Relaxed structures from a DFT study of an adlayer of dmap on Al-terminated θ-CuAl2(001)

They can include metastable forms and reference structures, such as a clean host or a free molecule. Learned potentials proposed many of the starting structures, and made any amorphous part.

A slab (Al80C35Cu30H84N7O7), relaxed in rev-vdW-DF2 with the first 60 atoms held:
243
Lattice="13.5152 0 0 0 13.5152 0 0 0 27.5" pbc="T T F"
Al 2.275 0.068 6
Al 5.474 0.428 6
Al 13.447 2.275 6
Al 3.131 2.635 6
Al 7.681 2.771 6
Al 10.88 3.131 6
Al 5.338 4.978 6
Al 8.537 5.338 6
Al 13.087 5.474 6
Al 2.771 5.834 6
Al 10.744 7.681 6
Al 0.428 8.041 6
Al 4.978 8.177 6
Al 8.177 8.537 6
Al 2.635 10.384 6
Al 5.834 10.744 6
Al 10.384 10.88 6
Al 0.068 11.24 6
Al 8.041 13.087 6
Al 11.24 13.447 6
Cu 0 0 7.218
Cu 9.461 1.352 7.218
Cu 5.406 2.703 7.218
Cu 1.352 4.055 7.218
Cu 10.812 5.406 7.218
Cu 6.758 6.758 7.218
Cu 2.703 8.109 7.218
Cu 12.164 9.461 7.218
Cu 8.109 10.812 7.218
Cu 4.055 12.164 7.218
Al 3.987 0.924 8.435
Al 7.186 1.284 8.435
Al 11.736 1.419 8.435
Al 1.419 1.779 8.435
Al 9.393 3.627 8.435
Al 12.591 3.987 8.435
Al 3.627 4.122 8.435
Al 6.826 4.482 8.435
Al 1.284 6.33 8.435
Al 4.482 6.69 8.435
Al 9.033 6.826 8.435
Al 12.232 7.186 8.435
Al 6.69 9.033 8.435
Al 9.889 9.393 8.435
Al 0.924 9.529 8.435
Al 4.122 9.889 8.435
Al 12.096 11.736 8.435
Al 1.779 12.096 8.435
Al 6.33 12.232 8.435
Al 9.529 12.591 8.435
Cu 0 0 9.653
Cu 9.461 1.352 9.653
Cu 5.406 2.703 9.653
Cu 1.352 4.055 9.653
Cu 10.812 5.406 9.653
Cu 6.758 6.758 9.653
Cu 2.703 8.109 9.653
Cu 12.164 9.461 9.653
Cu 8.109 10.812 9.653
Cu 4.055 12.164 9.653
Al 13.379 2.278 10.723
Al 7.704 2.784 10.735
Al 8.537 5.289 10.726
Al 2.82 5.806 10.691
Al 2.592 10.418 10.682
Al 10.412 10.937 10.727
Al 0.098 11.243 10.713
Al 2.273 0.065 10.842
Al 5.522 0.458 10.809
Al 3.129 2.659 10.828
Al 10.832 3.117 10.832
Al 5.337 4.962 10.804
Al 13.094 5.451 10.839
Al 10.697 7.657 10.791
Al 0.444 7.992 10.836
Al 4.957 8.166 10.844
Al 8.196 8.507 10.802
Al 5.808 10.69 10.807
Al 8.046 13.109 10.822
Al 11.272 13.485 10.834
Cu 1.337 4.057 12.119
Cu 2.7 8.143 12.088
Cu 12.193 9.375 12.118
Cu 9.514 1.326 12.176
Cu 5.371 2.765 12.162
Cu 10.826 5.338 12.159
Cu 6.724 6.747 12.163
Cu 8.069 10.769 12.177
Cu 4.058 12.233 12.152
Cu 0.038 13.454 12.156
Al 12.522 3.642 12.932
Al 4.362 6.382 12.943
Al 12.36 7.093 12.942
Al 1.031 9.889 12.886
Al 6.373 12.405 12.912
Al 3.882 1.016 12.99
Al 1.403 1.778 12.981
Al 7.071 4.42 12.973
Al 6.548 9.006 13.016
Al 9.906 9.321 12.953
Al 3.942 10.012 13.025
Al 12.143 11.637 13.003
Al 9.696 12.478 12.966
Al 7.297 1.598 13.148
Al 1.572 6.258 13.096
Al 8.98 6.581 13.104
Al 11.738 1.132 13.411
Al 9.581 3.505 13.487
Al 3.419 3.9 13.555
Al 1.916 12.35 13.622
O 6.817 0.153 14.289
O 0.179 6.778 14.263
O 9.501 7.982 14.281
O 5.218 9.451 14.326
H 2.62 9.146 15.069
H 7.233 11.172 15.062
O 9.651 3.348 15.248
H 11.547 5.412 15.196
H 5.975 3.589 15.335
O 3.342 3.817 15.335
H 4.535 7.732 15.285
H 7.86 8.689 15.328
H 12.859 9.017 15.343
H 8.554 13.234 15.336
O 1.861 12.385 15.39
H 0.532 1.087 15.496
C 4.684 8.799 15.544
H 9.619 10.362 15.505
C 7.461 13.255 15.539
N 11.953 0.925 15.584
H 13.209 2.651 15.593
H 0.508 5.228 15.594
C 0.006 6.217 15.606
C 8.883 8.333 15.555
H 12.978 12.574 15.57
H 3.486 1.176 15.742
H 4.382 5.548 15.808
C 3.356 9.455 15.827
H 3.448 10.55 15.792
H 11.19 12.465 15.752
C 12.052 6.076 15.912
H 11.58 7.066 15.874
C 6.998 11.863 15.888
H 4.35 13.128 15.891
C 13.205 1.618 15.96
H 11.555 3.503 16.022
H 7.905 6.477 16.046
C 12.09 13.03 16.033
H 9.902 0.984 16.052
H 0.771 9.806 16.061
H 5.917 11.843 16.088
C 10.583 3.019 16.236
C 4.211 4.517 16.207
H 9.654 6.419 16.218
C 9.66 9.482 16.172
C 5.555 3.812 16.329
H 1.7 7.376 16.289
H 10.714 9.215 16.318
C 13.32 9.319 16.296
C 3.613 0.278 16.368
H 6.068 1.056 16.436
C 10.817 1.508 16.359
C 8.772 7.052 16.416
H 7.727 1.685 16.488
H 6.402 9.702 16.464
C 7.109 0.767 16.623
C 2.309 13.038 16.562
C 0.704 7.068 16.675
C 5.685 8.916 16.715
H 6.26 7.973 16.793
H 2.966 9.197 16.815
H 12.675 10.086 16.757
H 7.515 11.51 16.788
H 1.544 0.249 16.885
H 2.019 2.772 16.902
H 5.404 2.872 16.871
H 6.29 4.419 16.88
H 11.919 5.688 16.933
H 13.318 1.613 17.059
H 9.217 9.758 17.14
H 12.214 13.005 17.133
N 13.431 8.18 17.201
H 3.993 0.605 17.347
H 11.014 1.258 17.42
H 9.894 4.633 17.479
H 2.67 5.306 17.528
H 0.89 6.387 17.522
C 10.084 3.559 17.576
C 3.603 4.705 17.605
H 1.643 11.285 17.665
H 3.407 11.518 17.681
C 2.445 12.05 17.737
H 9.027 12.776 17.718
N 8.585 7.318 17.847
H 9.137 3.075 17.86
H 3.738 7.654 17.95
N 7.164 0.229 17.985
C 2.074 2.884 17.991
H 6.753 6.285 17.96
N 5.085 9.281 18.002
H 10.567 8.052 18.084
H 4.325 5.304 18.182
H 1.222 3.533 18.323
N 3.359 3.466 18.34
H 10.821 3.401 18.381
C 8.502 13.41 18.448
H 1.975 1.899 18.471
C 7.701 6.366 18.507
C 0.364 8.586 18.524
H 1.391 9.013 18.541
H 6.399 10.853 18.507
H 9.131 0.792 18.636
H 5.478 1.329 18.626
H 8.134 5.348 18.595
C 9.832 7.429 18.604
C 4.413 8.163 18.652
H 0.409 13.41 18.719
H 10.306 6.44 18.787
C 6.509 1.115 18.939
H 13.197 9.356 18.92
C 6.063 9.884 18.905
H 5.121 7.404 19.046
N 2.387 12.762 19.02
H 7.038 2.09 19.055
H 6.952 9.237 19.072
H 0.343 7.722 19.207
H 8.429 12.85 19.394
H 7.479 6.724 19.526
H 3.808 8.532 19.496
C 1.022 12.922 19.491
H 9.621 7.884 19.585
H 0.54 11.947 19.741
H 4.267 12.12 19.684
C 3.474 3.643 19.776
H 6.482 0.627 19.926
H 5.583 10.068 19.878
H 4.478 4.012 20.034
C 3.227 12.155 20.037
H 2.723 4.362 20.185
H 3.32 2.675 20.278
H 2.914 11.115 20.299
H 1.003 0.041 20.39
H 3.19 12.758 20.958

A slab (Al80C35Cu30H84N7O7), relaxed in rev-vdW-DF2 with the first 60 atoms held:
243
Lattice="13.5152 0 0 0 13.5152 0 0 0 27.5" pbc="T T F"
Al 2.275 0.068 6
Al 5.474 0.428 6
Al 13.447 2.275 6
Al 3.131 2.635 6
Al 7.681 2.771 6
Al 10.88 3.131 6
Al 5.338 4.978 6
Al 8.537 5.338 6
Al 13.087 5.474 6
Al 2.771 5.834 6
Al 10.744 7.681 6
Al 0.428 8.041 6
Al 4.978 8.177 6
Al 8.177 8.537 6
Al 2.635 10.384 6
Al 5.834 10.744 6
Al 10.384 10.88 6
Al 0.068 11.24 6
Al 8.041 13.087 6
Al 11.24 13.447 6
Cu 0 0 7.218
Cu 9.461 1.352 7.218
Cu 5.406 2.703 7.218
Cu 1.352 4.055 7.218
Cu 10.812 5.406 7.218
Cu 6.758 6.758 7.218
Cu 2.703 8.109 7.218
Cu 12.164 9.461 7.218
Cu 8.109 10.812 7.218
Cu 4.055 12.164 7.218
Al 3.987 0.924 8.435
Al 7.186 1.284 8.435
Al 11.736 1.419 8.435
Al 1.419 1.779 8.435
Al 9.393 3.627 8.435
Al 12.591 3.987 8.435
Al 3.627 4.122 8.435
Al 6.826 4.482 8.435
Al 1.284 6.33 8.435
Al 4.482 6.69 8.435
Al 9.033 6.826 8.435
Al 12.232 7.186 8.435
Al 6.69 9.033 8.435
Al 9.889 9.393 8.435
Al 0.924 9.529 8.435
Al 4.122 9.889 8.435
Al 12.096 11.736 8.435
Al 1.779 12.096 8.435
Al 6.33 12.232 8.435
Al 9.529 12.591 8.435
Cu 0 0 9.653
Cu 9.461 1.352 9.653
Cu 5.406 2.703 9.653
Cu 1.352 4.055 9.653
Cu 10.812 5.406 9.653
Cu 6.758 6.758 9.653
Cu 2.703 8.109 9.653
Cu 12.164 9.461 9.653
Cu 8.109 10.812 9.653
Cu 4.055 12.164 9.653
Al 13.361 2.282 10.704
Al 2.857 5.791 10.665
Al 2.597 10.412 10.69
Al 10.419 10.966 10.691
Al 2.246 0.053 10.849
Al 5.479 0.469 10.825
Al 3.118 2.634 10.828
Al 7.68 2.772 10.77
Al 5.367 4.95 10.796
Al 8.53 5.288 10.78
Al 13.096 5.473 10.807
Al 10.727 7.687 10.808
Al 0.454 7.99 10.845
Al 4.965 8.157 10.839
Al 8.223 8.532 10.797
Al 5.782 10.696 10.786
Al 0.094 11.234 10.758
Al 8.015 13.131 10.815
Al 10.814 3.128 10.872
Al 11.26 13.51 10.861
Cu 1.335 4.031 12.06
Cu 10.802 5.398 12.149
Cu 2.742 8.111 12.085
Cu 12.221 9.348 12.146
Cu 8.038 10.831 12.123
Cu 9.481 1.349 12.209
Cu 5.333 2.756 12.189
Cu 6.743 6.764 12.167
Cu 4.02 12.215 12.159
Cu 13.49 13.454 12.156
Al 12.549 3.732 12.902
Al 6.543 9.067 12.928
Al 1.053 9.787 12.926
Al 6.333 12.426 12.902
Al 3.799 1 12.996
Al 1.298 1.78 13.021
Al 7.004 4.448 13.046
Al 1.578 6.232 13.007
Al 4.389 6.311 12.954
Al 9.038 6.86 13.027
Al 12.387 7.045 13.004
Al 9.945 9.591 13.01
Al 12.128 11.617 13.044
Al 9.677 12.499 12.965
Al 3.853 10.016 13.09
Al 7.271 1.634 13.227
Al 11.725 1.281 13.395
Al 9.531 3.602 13.431
Al 3.341 3.881 13.536
Al 1.809 12.312 13.561
O 6.786 0.126 14.311
O 0.262 6.658 14.259
O 9.439 8.286 14.273
O 5.241 9.461 14.259
O 10.272 3.77 15.039
H 7.47 11.092 15.099
O 2.825 3.59 15.218
H 4.539 7.726 15.181
O 1.546 12.329 15.313
H 0.992 5.055 15.356
H 6.992 7.977 15.401
H 11.18 7.996 15.378
H 13.174 8.727 15.414
H 11.934 5.149 15.493
C 4.984 8.7 15.481
H 8.438 13.258 15.509
N 11.713 1.219 15.616
C 0.426 5.983 15.565
H 9.71 5.991 15.574
C 10.096 8.114 15.569
H 12.867 12.943 15.629
C 7.336 13.184 15.591
H 3.626 0.605 15.738
H 9.613 1.207 15.68
H 0.268 1.631 15.677
H 12.747 3.069 15.707
H 5.495 3.953 15.675
H 3.164 9.85 15.733
H 5.872 11.615 15.707
H 10.416 10.221 15.822
C 6.957 11.745 15.82
H 11.093 12.716 15.771
H 2.167 7.218 15.933
H 1.178 9.525 15.871
C 12.849 2.045 16.08
H 4.032 12.428 16.136
C 11.943 13.343 16.076
C 10.431 1.678 16.247
H 4.89 2.377 16.207
C 12.611 5.66 16.193
C 9.558 6.866 16.227
C 6.347 8.477 16.152
C 10.214 3.186 16.304
H 6.459 5.89 16.35
C 0.265 9.039 16.275
C 4.007 9.474 16.338
H 6.779 9.465 16.349
H 8.044 3.32 16.38
C 4.897 3.445 16.449
C 3.461 3.94 16.428
C 9.904 9.41 16.375
H 8.827 9.667 16.39
H 5.715 0.689 16.48
H 3.454 5.046 16.534
C 1.28 6.849 16.501
H 8.492 6.972 16.468
C 1.977 12.948 16.5
C 3.45 13.304 16.457
H 7.234 1.593 16.57
H 12.15 6.577 16.577
H 1.404 0.368 16.675
C 6.786 0.586 16.683
H 13.217 9.8 16.825
H 4.494 10.334 16.823
H 7.224 11.453 16.846
H 11.034 3.615 16.918
C 8.908 3.536 17.027
H 12.785 5.007 17.066
N 0.535 7.913 17.147
H 3.588 8.827 17.119
H 12.9 2.047 17.186
H 4.906 6.217 17.163
C 6.006 6.334 17.25
H 10.103 6.671 17.161
H 12.031 13.328 17.178
H 10.415 1.286 17.281
H 8.888 4.609 17.252
H 1.654 6.174 17.287
H 2.583 2.234 17.366
H 5.369 3.584 17.432
N 6.423 7.711 17.379
H 11.804 10.921 17.407
H 3.791 0.102 17.455
H 1.593 3.707 17.518
C 2.64 3.315 17.57
H 2.364 11.145 17.606
H 0.656 11.611 17.575
N 10.463 9.328 17.728
C 1.686 12.007 17.681
H 8.844 12.8 17.753
N 6.907 0.064 18.044
H 8.797 2.986 17.974
H 6.336 5.755 18.129
C 11.09 10.566 18.16
H 10.354 11.381 18.343
H 8.922 8.039 18.405
C 1.018 8.283 18.461
H 2.025 8.76 18.473
C 8.273 13.377 18.494
C 5.958 8.34 18.601
H 6.256 9.399 18.617
H 8.816 0.815 18.679
H 5.142 1.034 18.677
H 3.53 5.571 18.708
H 4.857 8.29 18.749
C 9.479 8.925 18.727
H 0.234 0.434 18.759
N 3.211 3.494 18.904
H 0.314 8.996 18.918
H 8.735 9.734 18.919
C 6.182 0.894 18.998
N 1.874 12.653 18.984
H 6.633 1.905 19.118
H 1.064 7.39 19.104
H 11.637 10.396 19.101
C 3.067 4.852 19.397
H 8.268 12.808 19.437
H 2.765 1.522 19.487
H 1.995 5.138 19.529
H 6.424 7.837 19.466
C 0.636 13.226 19.484
H 3.445 11.398 19.588
H 9.989 8.703 19.676
H 13.37 12.45 19.669
C 2.64 2.552 19.852
H 6.182 0.402 19.983
H 1.549 2.73 20.018
C 2.485 11.777 19.971
H 1.847 10.903 20.236
H 0.817 0.244 20.428
H 3.564 4.949 20.374
H 3.146 2.651 20.825
H 2.684 12.342 20.895

A slab (Al80C40Cu30H96N8O8), relaxed in rev-vdW-DF2 with the first 60 atoms held:
262
Lattice="13.5152 0 0 0 13.5152 0 0 0 27.5" pbc="T T F"
Al 2.275 0.068 6
Al 5.474 0.428 6
Al 13.447 2.275 6
Al 3.131 2.635 6
Al 7.681 2.771 6
Al 10.88 3.131 6
Al 5.338 4.978 6
Al 8.537 5.338 6
Al 13.087 5.474 6
Al 2.771 5.834 6
Al 10.744 7.681 6
Al 0.428 8.041 6
Al 4.978 8.177 6
Al 8.177 8.537 6
Al 2.635 10.384 6
Al 5.834 10.744 6
Al 10.384 10.88 6
Al 0.068 11.24 6
Al 8.041 13.087 6
Al 11.24 13.447 6
Cu 0 0 7.218
Cu 9.461 1.352 7.218
Cu 5.406 2.703 7.218
Cu 1.352 4.055 7.218
Cu 10.812 5.406 7.218
Cu 6.758 6.758 7.218
Cu 2.703 8.109 7.218
Cu 12.164 9.461 7.218
Cu 8.109 10.812 7.218
Cu 4.055 12.164 7.218
Al 3.987 0.924 8.435
Al 7.186 1.284 8.435
Al 11.736 1.419 8.435
Al 1.419 1.779 8.435
Al 9.393 3.627 8.435
Al 12.591 3.987 8.435
Al 3.627 4.122 8.435
Al 6.826 4.482 8.435
Al 1.284 6.33 8.435
Al 4.482 6.69 8.435
Al 9.033 6.826 8.435
Al 12.232 7.186 8.435
Al 6.69 9.033 8.435
Al 9.889 9.393 8.435
Al 0.924 9.529 8.435
Al 4.122 9.889 8.435
Al 12.096 11.736 8.435
Al 1.779 12.096 8.435
Al 6.33 12.232 8.435
Al 9.529 12.591 8.435
Cu 0 0 9.653
Cu 9.461 1.352 9.653
Cu 5.406 2.703 9.653
Cu 1.352 4.055 9.653
Cu 10.812 5.406 9.653
Cu 6.758 6.758 9.653
Cu 2.703 8.109 9.653
Cu 12.164 9.461 9.653
Cu 8.109 10.812 9.653
Cu 4.055 12.164 9.653
Al 7.707 2.87 10.689
Al 10.985 3.081 10.706
Al 2.81 5.823 10.733
Al 0.124 11.203 10.734
Al 2.289 0.071 10.8
Al 3.087 2.679 10.844
Al 5.33 4.97 10.776
Al 13.096 5.509 10.833
Al 0.411 8.01 10.837
Al 8.203 8.545 10.762
Al 2.63 10.38 10.763
Al 5.855 10.691 10.776
Al 10.386 10.82 10.841
Al 8.015 13.137 10.822
Al 11.276 13.411 10.766
Al 5.45 0.48 10.874
Al 8.55 5.391 10.867
Al 10.733 7.658 10.874
Al 5.009 8.156 10.858
Al 0.048 2.208 10.969
Cu 10.816 5.364 12.037
Cu 9.576 1.361 12.127
Cu 1.331 4.089 12.13
Cu 4.108 12.203 12.147
Cu 0.09 13.426 12.101
Cu 5.289 2.745 12.181
Cu 6.775 6.779 12.17
Cu 2.751 8.103 12.156
Cu 12.088 9.302 12.229
Cu 8.139 10.89 12.156
Al 12.473 3.814 12.939
Al 0.953 9.628 12.938
Al 4.353 9.874 12.925
Al 9.751 12.62 12.932
Al 3.525 1.109 12.995
Al 7.286 1.554 13.013
Al 9.378 3.624 12.997
Al 4.405 6.39 12.963
Al 12.151 11.667 12.958
Al 6.373 12.369 12.974
Al 6.867 4.459 13.061
Al 1.293 6.324 13.059
Al 9.105 7.003 13.14
Al 1.929 11.966 13.208
Al 11.91 1.267 13.344
Al 7.201 8.956 13.285
Al 11.87 7.064 13.433
Al 3.395 4.006 13.559
Al 9.962 9.806 13.618
O 6.834 0.194 14.242
Al 1.111 0.855 14.154
O 5.651 9.436 14.286
O 13.45 6.656 14.387
O 10.347 6.779 14.614
O 1.772 12.761 14.954
O 13.017 1.21 15.059
H 3.104 9.243 15.163
H 13.089 11.069 15.16
O 3.211 3.613 15.265
O 10.376 10.101 15.329
H 5.065 7.765 15.389
H 8.934 12.492 15.392
H 5.377 1.026 15.465
H 13.462 3.914 15.5
H 10.043 4.232 15.506
H 12.319 8.843 15.51
C 5.197 8.855 15.546
H 0.58 9.08 15.5
C 6.347 0.503 15.589
H 7.408 2.379 15.669
H 8.695 6.209 15.694
C 0.004 7.038 15.8
H 2.162 7.049 15.805
H 1.855 10.908 15.812
H 10.663 12.676 15.782
H 5.75 4.22 15.887
H 4.827 5.74 15.896
C 9.784 6.335 15.885
C 3.876 9.493 15.912
H 5.18 12.257 15.859
H 11.611 2.385 16.006
C 13.267 8.514 15.962
H 3.991 10.588 15.953
C 13.402 11.652 16.041
C 1.371 11.874 16.029
H 6.928 11.996 15.995
H 12.856 12.597 16.039
C 7.348 1.436 16.24
C 12.639 2.03 16.21
C 9.704 12.286 16.155
H 8.351 0.991 16.261
H 1.11 2.886 16.346
C 0.057 3.215 16.346
C 10.347 4.963 16.286
H 11.448 4.997 16.26
H 12.716 6.463 16.288
H 7.205 8.61 16.32
C 6.11 12.668 16.301
C 4.987 4.797 16.44
H 1.429 5.518 16.353
C 1.341 6.622 16.412
C 9.832 10.796 16.432
C 3.7 3.99 16.526
H 9.623 8.355 16.545
C 6.25 9.07 16.642
H 8.822 10.388 16.664
H 6.428 10.151 16.751
H 7.988 4.166 16.89
C 9.959 7.394 16.944
H 3.525 9.145 16.891
H 13.139 11.076 16.928
H 3.138 1.991 17.022
H 2.934 4.599 17.041
H 13.24 8.773 17.028
H 4.882 2.291 17.098
H 9.44 12.823 17.073
H 11.014 7.498 17.236
H 1.82 0.007 17.336
H 12.184 0.203 17.32
H 7.051 1.684 17.268
H 13.361 3.744 17.288
H 3.037 12.226 17.346
C 1.943 12.426 17.343
C 3.901 2.713 17.366
H 5.378 5.028 17.438
C 12.618 1.201 17.507
H 6.77 6.699 17.528
H 10.043 1.717 17.562
N 9.944 4.455 17.586
H 11.544 11.339 17.598
H 3.581 7.246 17.655
H 11.197 9.601 17.659
C 10.734 10.608 17.677
H 4.251 0.226 17.824
H 0.14 1.037 17.837
C 8.523 4.358 17.831
N 1.471 7.149 17.775
H 9.379 7.147 17.842
N 6.015 12.596 17.752
N 5.783 8.497 17.902
H 1.316 9.893 17.871
H 7.893 11.692 18.046
H 8.094 5.27 18.294
C 5.131 0.002 18.431
C 2.79 6.954 18.358
H 12.956 6.976 18.364
C 6.503 7.34 18.377
C 10.476 1.501 18.548
H 8.313 3.521 18.523
H 11.771 4.817 18.539
N 1.294 11.907 18.547
C 7.245 12.445 18.499
N 11.879 1.887 18.57
H 8.511 9.525 18.622
H 5.019 10.345 18.556
H 7.829 13.387 18.602
H 5.623 0.96 18.689
H 2.979 5.908 18.674
C 0.446 6.679 18.693
H 10.336 0.421 18.777
H 1.77 2.418 18.797
N 3.821 2.784 18.816
C 10.695 4.866 18.752
H 0.454 5.572 18.823
C 1.564 10.49 18.756
H 7.434 7.595 18.931
C 5.468 9.432 18.968
H 2.633 10.304 19.003
N 10.088 10.873 18.963
H 5.847 3.25 19.081
H 10.446 5.884 19.125
H 5.868 6.751 19.062
H 9.914 2.08 19.295
H 2.165 4.068 19.338
H 2.88 7.589 19.255
C 2.504 3.009 19.364
C 9.247 9.771 19.398
H 4.793 13.072 19.384
C 4.868 3.486 19.525
H 4.757 4.594 19.531
H 7 12.108 19.52
H 1.526 0.214 19.578
H 10.494 4.163 19.577
H 9.839 8.851 19.615
H 6.363 9.732 19.555
H 0.952 10.12 19.595
H 0.617 7.132 19.682
H 4.756 8.966 19.67
H 11.726 11.995 19.661
C 1.672 12.653 19.738
C 12.438 1.675 19.895
H 13.475 2.035 19.935
C 11.086 11.161 19.982
H 2.733 12.49 20.03
H 12.428 0.608 20.213
H 11.747 10.283 20.184
H 8.703 10.052 20.313
H 2.478 2.684 20.419
H 11.853 2.248 20.631
H 4.881 3.156 20.579
H 1.039 12.338 20.582
H 10.59 11.435 20.926
